Relaxed point defects in MoRu3 (P-6m2)

Each is one defect in a periodic cell, named by the atoms that it adds and removes. Nearby atoms may have rearranged, and its site needn't be the most stable one. Unless it was free, the lattice is the bulk crystal's, which may come from another functional.

Ge in place of one Mo atom (GeMo11Ru36), relaxed in r2SCAN:
48
Lattice="8.1855 4.7259 0 -8.1855 4.7259 0 27.285 0 8.6983" pbc="T T T"
Ge 0 0 0
Mo -4.057 2.342 0
Mo 4.057 2.342 0
Mo -1.324 2.352 0.005
Mo -5.487 4.696 0.005
Mo -2.729 4.726 0.023
Mo 0 4.767 0
Mo -1.375 7.129 0.005
Ru 5.467 1.577 2.212
Ru 8.189 1.579 2.244
Ru 1.369 3.928 2.201
Ru 4.1 3.948 2.201
Ru 12.272 3.946 2.212
Ru 2.717 6.302 2.201
Ru 5.458 6.297 2.244
Ru 10.909 6.302 2.244
Ru 6.818 8.655 2.212
Ru 6.82 3.935 2.271
Ru 9.553 3.938 2.271
Ru 8.184 6.304 2.271
Ru 9.563 2.371 4.349
Ru 12.275 2.366 4.341
Ru 17.722 2.371 4.349
Ru 13.643 4.726 4.349
Ru 16.37 4.721 4.341
Ru 19.1 4.726 4.31
Ru 12.283 7.09 4.341
Ru 13.643 9.437 4.349
Ru 15.01 2.366 4.357
Ru 8.186 4.726 4.389
Ru 10.915 4.721 4.357
Ru 15.002 7.09 4.357
Ru 17.732 3.938 6.427
Ru 20.465 3.935 6.427
Ru 19.101 6.304 6.427
Ru 19.096 1.579 6.454
Ru 21.818 1.577 6.486
Ru 15.013 3.946 6.486
Ru 23.185 3.948 6.497
Ru 25.916 3.928 6.497
Ru 16.376 6.302 6.454
Ru 21.827 6.297 6.454
Ru 24.568 6.302 6.497
Ru 20.467 8.655 6.486
Mo 28.609 2.352 8.693
Mo 30.014 4.726 8.676
Mo 32.772 4.696 8.693
Mo 28.66 7.129 8.693

Ge in place of one Ru atom (GeMo12Ru35), relaxed in r2SCAN:
48
Lattice="8.1855 4.7259 0 -8.1855 4.7259 0 27.285 0 8.6983" pbc="T T T"
Mo -5.425 4.704 0.003
Mo 5.422 4.709 0.003
Mo 0.003 4.765 0.003
Ru 5.457 1.575 2.234
Ru 8.184 1.58 2.228
Ru 4.089 3.935 2.228
Ru 6.804 3.916 2.217
Ru 9.567 3.919 2.216
Ru 12.283 3.937 2.228
Ru 1.372 3.962 2.216
Ru 2.729 6.301 2.207
Ru 5.432 6.296 2.216
Ru 10.942 6.297 2.217
Ru 6.81 8.691 2.217
Ge 8.186 6.301 2.284
Ru 9.552 2.361 4.345
Ru 12.275 2.362 4.345
Ru 5.453 4.726 4.344
Ru 10.916 4.723 4.344
Ru 16.373 4.729 4.344
Ru 19.1 4.729 4.345
Ru 14.999 2.365 4.38
Ru 17.741 2.369 4.38
Ru 8.187 4.718 4.38
Ru 13.638 4.727 4.354
Ru 12.282 7.092 4.354
Ru 15.008 7.084 4.354
Ru 19.106 1.577 6.48
Ru 21.828 1.575 6.471
Ru 15.002 3.943 6.48
Ru 17.746 3.94 6.49
Ru 20.465 3.941 6.468
Ru 23.19 3.932 6.48
Ru 25.917 3.928 6.49
Ru 16.373 6.299 6.468
Ru 19.1 6.301 6.45
Ru 21.821 6.309 6.49
Ru 24.557 6.301 6.456
Ru 20.461 8.664 6.468
Mo 23.202 2.349 8.693
Mo 25.924 2.366 8.678
Mo 28.65 2.359 8.678
Mo 19.095 4.727 8.678
Mo 24.574 4.728 8.691
Mo 29.997 4.724 8.693
Mo 23.186 7.072 8.691
Mo 25.91 7.103 8.691
Mo 28.656 7.104 8.693
